Relaxed crystal structures

Er2FeIr3 (P63/mmc), relaxed in r2SCAN:
{"group": "P6_3/mmc", "cell": {"a": 5.429, "c": 8.071}, "sites": [["Er", "4f", "1/3", "2/3", 0.0634], ["Fe", "2a", 0, 0, 0], ["Ir", "6h", 0.8308, 0.6616, 0.25]]}
